Relaxed point defects in CdAgGaTe3 (I-42d)

Each is one defect in a periodic cell, named by the atoms that it adds and removes. Nearby atoms may have rearranged, and its site needn't be the most stable one. Unless it was free, the lattice is the bulk crystal's, which may come from another functional.

Zn in place of one Ga atom (Ag16Cd16Ga15Te48Zn, charge +1), loosely relaxed in r2SCAN:
96
Lattice="0 12.8488 0 12.8488 6.4244 0 3.2122 -3.2122 -18.7077" pbc="T T T"
Cd 6.428 -0.002 -18.661
Cd 6.423 6.423 -18.691
Cd 12.91 6.464 -18.654
Cd 12.789 12.819 -18.666
Te 4.872 1.704 -17.028
Te 11.289 1.698 -16.998
Te 7.964 4.712 -17.034
Te 14.412 4.726 -17
Te 4.883 8.138 -17.039
Te 11.328 8.143 -17.009
Te 7.984 11.142 -17.022
Te 14.387 11.16 -17.015
Ag 3.207 0.019 -15.566
Ag 3.228 6.435 -15.589
Ag 9.634 6.431 -15.614
Ag 9.627 12.842 -15.563
Ga 6.423 3.201 -15.508
Ga 12.85 3.212 -15.501
Ga 6.436 9.629 -15.511
Ga 12.855 9.661 -15.484
Te 11.31 4.825 -14.058
Te 7.967 8.023 -14.051
Te 4.903 11.242 -14.053
Te 7.946 1.6 -14.023
Te 4.889 4.799 -14.05
Te 14.388 8.063 -14.025
Te 11.32 11.255 -14.009
Te 14.386 14.453 -14.041
Ga 6.409 -0.005 -12.581
Ga 6.447 6.388 -12.621
Ga 12.824 6.457 -12.62
Ga 12.866 12.857 -12.573
Ag 3.222 3.229 -12.458
Ag 9.659 3.204 -12.505
Ag 3.221 9.644 -12.515
Ag 9.611 9.653 -12.491
Te 7.966 4.891 -11.065
Te 14.376 4.945 -11.122
Te 4.896 7.899 -11.12
Te 11.292 7.942 -11.065
Te 4.875 1.487 -11.017
Te 7.934 11.333 -11.029
Te 14.394 11.359 -11.009
Te 11.335 14.37 -11.031
Cd 3.175 -0.018 -9.382
Cd 6.392 3.245 -9.388
Cd 3.24 6.449 -9.377
Cd 9.628 6.418 -9.396
Cd 6.446 9.544 -9.437
Cd 12.871 9.585 -9.395
Cd 9.635 12.853 -9.393
Cd 12.821 16.155 -9.434
Te 2.16 8.632 -7.825
Te 4.286 10.67 -7.815
Te 1.7 1.646 -7.67
Te 4.718 4.776 -7.672
Te 11.145 4.768 -7.692
Te 8.117 8.075 -7.696
Te 11.131 11.136 -7.746
Te 8.125 14.543 -7.731
Ga 3.21 3.212 -6.176
Ag 6.446 6.412 -6.23
Ag 12.822 6.423 -6.226
Ga 9.631 9.617 -6.174
Ga 9.631 16.071 -6.174
Ag 12.672 12.67 -6.065
Ag 6.559 12.977 -6.085
Zn 3.208 9.627 -5.444
Te 4.772 1.662 -4.682
Te 8.036 4.719 -4.683
Te 1.658 4.766 -4.679
Te 11.239 8.13 -4.685
Te 7.968 11.101 -4.723
Te 11.312 14.598 -4.73
Te 4.935 7.997 -4.51
Te 1.503 11.279 -4.511
Ag 9.649 12.844 -3.316
Ga 6.446 3.17 -3.214
Ga 12.835 9.678 -3.215
Ag 9.631 6.433 -3.148
Ga 6.456 9.584 -3.097
Ga 12.82 16.119 -3.106
Ag 3.219 6.386 -3.022
Ag 3.219 12.887 -3.019
Te 1.487 1.737 -1.658
Te 4.948 4.685 -1.653
Te 1.499 8.102 -1.658
Te 11.297 11.224 -1.73
Te 7.989 14.468 -1.739
Te 8.022 8.103 -1.609
Te 4.929 11.173 -1.649
Te 11.252 17.604 -1.621
Cd 6.438 6.421 -0.006
Cd 12.838 6.434 -0.015
Cd 12.821 12.845 -0.001
Cd 6.46 12.863 -0.003

Zn in place of one Ga atom (Ag36Cd36Ga35Te108Zn, charge -1), relaxed in r2SCAN:
216
Lattice="19.2733 0 0 0 19.2733 0 9.6366 9.6366 18.7077" pbc="T T T"
Cd 6.427 0.004 -0.002
Cd 3.217 3.219 -0.002
Cd 9.64 3.214 0.002
Cd 16.061 3.216 0
Cd 3.213 9.646 0.002
Cd 16.061 9.633 0.001
Cd 3.213 16.063 0
Cd 9.635 16.065 0.003
Cd 16.056 16.058 -0.002
Te 4.75 1.515 1.684
Te 11.175 1.512 1.686
Te 17.598 1.513 1.684
Te 1.674 4.915 1.684
Te 8.096 4.915 1.682
Te 14.52 4.91 1.686
Te 4.75 7.939 1.681
Te 11.174 7.939 1.68
Te 17.601 7.935 1.687
Te 1.67 11.341 1.687
Te 8.098 11.336 1.68
Te 14.52 11.334 1.681
Te 4.751 14.364 1.684
Te 11.176 14.36 1.681
Te 17.597 14.359 1.684
Te 1.673 17.761 1.684
Te 8.096 17.763 1.687
Te 14.521 17.761 1.684
Ag 6.425 3.214 3.131
Ag 12.848 3.209 3.135
Ag 19.273 3.213 3.134
Ag 6.421 9.64 3.132
Ag 12.848 9.634 3.132
Ag 19.271 9.637 3.129
Ag 6.42 16.064 3.136
Ag 12.845 16.06 3.131
Ag 19.268 16.062 3.134
Ga 3.215 6.428 3.216
Ga 9.64 6.424 3.214
Ga 16.064 6.418 3.218
Ga 9.635 12.847 3.213
Ga 16.058 12.842 3.215
Ga 3.208 12.855 3.218
Ga 3.211 19.276 3.221
Ga 9.637 19.272 3.218
Ga 16.062 19.269 3.221
Te 4.742 4.818 4.678
Te 11.167 4.816 4.683
Te 17.592 4.815 4.685
Te 8.107 8.031 4.677
Te 14.533 8.028 4.678
Te 20.956 8.035 4.676
Te 4.738 11.244 4.681
Te 11.167 11.242 4.682
Te 17.589 11.237 4.68
Te 8.106 14.455 4.678
Te 14.531 14.454 4.674
Te 20.954 14.46 4.683
Te 4.739 17.669 4.684
Te 11.164 17.665 4.681
Te 17.59 17.664 4.69
Te 8.11 20.88 4.677
Te 14.534 20.879 4.68
Te 20.955 20.882 4.685
Ga 9.635 3.21 6.149
Ga 3.208 9.637 6.147
Ga 9.633 9.636 6.148
Ga 16.058 9.634 6.148
Ga 9.632 16.061 6.149
Ga 3.213 3.216 6.154
Ga 16.067 3.204 6.159
Ag 6.423 6.427 6.224
Ag 12.851 6.423 6.227
Ag 19.271 6.432 6.221
Ag 19.273 12.846 6.22
Ag 6.42 12.854 6.226
Ag 12.849 12.853 6.225
Ga 3.203 16.069 6.159
Ga 16.054 16.056 6.155
Ag 6.428 19.274 6.221
Ag 12.844 19.278 6.222
Ag 19.273 19.275 6.241
Te 8.1 4.73 7.673
Te 14.524 4.728 7.676
Te 20.944 4.74 7.66
Te 4.749 8.125 7.671
Te 11.174 8.122 7.672
Te 17.597 8.123 7.674
Te 8.097 11.155 7.673
Te 14.522 11.152 7.673
Te 20.947 11.154 7.673
Te 4.75 14.548 7.675
Te 11.172 14.547 7.673
Te 17.602 14.535 7.66
Te 8.099 17.577 7.674
Te 14.51 17.58 7.66
Te 20.951 17.573 7.685
Te 4.761 20.97 7.66
Te 11.175 20.973 7.675
Te 17.595 20.974 7.685
Cd 9.64 6.422 9.358
Cd 16.071 6.415 9.362
Cd 22.484 6.421 9.353
Cd 6.421 9.642 9.356
Cd 12.851 9.636 9.356
Cd 19.272 9.641 9.356
Cd 9.633 12.853 9.357
Cd 16.06 12.856 9.354
Cd 22.475 12.86 9.362
Cd 6.415 16.074 9.361
Cd 12.853 16.064 9.355
Cd 19.227 16.09 9.373
Cd 16.086 19.226 9.378
Cd 9.636 19.275 9.358
Cd 22.457 19.321 9.377
Cd 6.42 22.488 9.353
Cd 12.86 22.477 9.363
Cd 19.319 22.459 9.372
Te 7.944 7.972 11.031
Te 14.367 7.966 11.033
Te 20.788 7.968 11.035
Te 11.33 11.306 11.033
Te 17.758 11.313 11.036
Te 24.182 11.313 11.034
Te 7.936 14.394 11.035
Te 14.361 14.39 11.04
Te 20.787 14.402 11.028
Te 11.336 17.736 11.037
Te 17.759 17.739 11.048
Te 24.178 17.735 11.028
Te 7.936 20.817 11.036
Te 14.372 20.816 11.03
Te 20.787 20.813 11.049
Te 11.34 24.157 11.036
Te 17.763 24.152 11.029
Te 24.187 24.163 11.039
Ag 9.638 9.637 12.486
Ag 16.063 9.637 12.487
Ag 22.486 9.639 12.487
Ag 9.637 16.062 12.487
Ag 16.069 16.076 12.465
Ag 22.479 16.073 12.505
Ag 9.637 22.486 12.487
Ag 16.072 22.48 12.507
Ag 22.478 22.477 12.463
Ga 12.851 12.849 12.555
Ga 25.701 12.849 12.563
Ga 19.278 12.866 12.557
Ga 12.868 19.275 12.56
Zn 19.276 19.273 12.584
Ga 25.682 19.276 12.56
Ga 12.852 25.701 12.563
Ga 19.276 25.685 12.558
Ga 25.702 25.702 12.554
Te 11.244 7.957 14.028
Te 17.673 7.952 14.027
Te 24.098 7.954 14.028
Te 8.036 11.318 14.029
Te 14.455 11.324 14.029
Te 20.878 11.325 14.029
Te 11.251 14.38 14.028
Te 17.672 14.391 14.029
Te 24.1 14.376 14.021
Te 8.025 17.747 14.027
Te 20.885 17.738 14.037
Te 14.463 17.752 14.039
Te 11.251 20.804 14.026
Te 17.664 20.807 14.032
Te 24.084 20.795 14.037
Te 8.026 24.17 14.029
Te 14.453 24.174 14.024
Te 20.88 24.158 14.032
Ga 9.641 12.854 15.489
Ga 16.071 12.861 15.484
Ga 22.488 12.857 15.491
Ga 22.47 19.221 15.479
Ga 9.638 19.276 15.486
Ga 16.079 19.325 15.479
Ga 9.636 25.698 15.488
Ga 16.063 25.697 15.493
Ga 22.48 25.693 15.485
Ag 12.851 9.64 15.575
Ag 19.274 9.64 15.577
Ag 25.699 9.64 15.576
Ag 12.855 16.073 15.574
Ag 19.289 16.078 15.578
Ag 25.696 16.063 15.578
Ag 12.853 22.49 15.579
Ag 19.255 22.476 15.573
Ag 25.688 22.479 15.57
Te 11.152 11.315 17.022
Te 17.574 11.317 17.024
Te 24 11.313 17.024
Te 14.55 14.387 17.022
Te 20.969 14.376 17.031
Te 27.4 14.387 17.023
Te 11.151 17.742 17.023
Te 17.567 17.747 17.017
Te 24.016 17.738 17.042
Te 14.533 20.809 17.041
Te 20.98 20.802 17.012
Te 27.395 20.808 17.021
Te 11.148 24.163 17.023
Te 17.579 24.174 17.03
Te 23.996 24.16 17.023
Te 14.549 27.238 17.026
Te 20.974 27.235 17.025
Te 27.396 27.233 17.024
Cd 9.637 9.639 18.704
Cd 22.484 9.638 18.705
Cd 9.639 16.067 18.704
Cd 16.069 16.076 18.695
Cd 22.487 16.062 18.701
Cd 19.275 19.277 18.687
Cd 9.633 22.483 18.703
Cd 16.06 22.489 18.7
Cd 22.474 22.471 18.694
